Relaxed crystal structures

NaPtH3 (Pm-3m), relaxed in r2SCAN:
{"group": "Pm-3m", "cell": {"a": 3.595}, "sites": [["Na", "1a", 0, 0, 0], ["Pt", "1b", 0.5, 0.5, 0.5], ["H", "3c", 0, 0.5, 0.5]]}

NaIrH3 (Pm-3m), relaxed in PBEsol:
{"group": "Pm-3m", "cell": {"a": 3.528}, "sites": [["Na", "1a", 0, 0, 0], ["Ir", "1b", 0.5, 0.5, 0.5], ["H", "3c", 0, 0.5, 0.5]]}
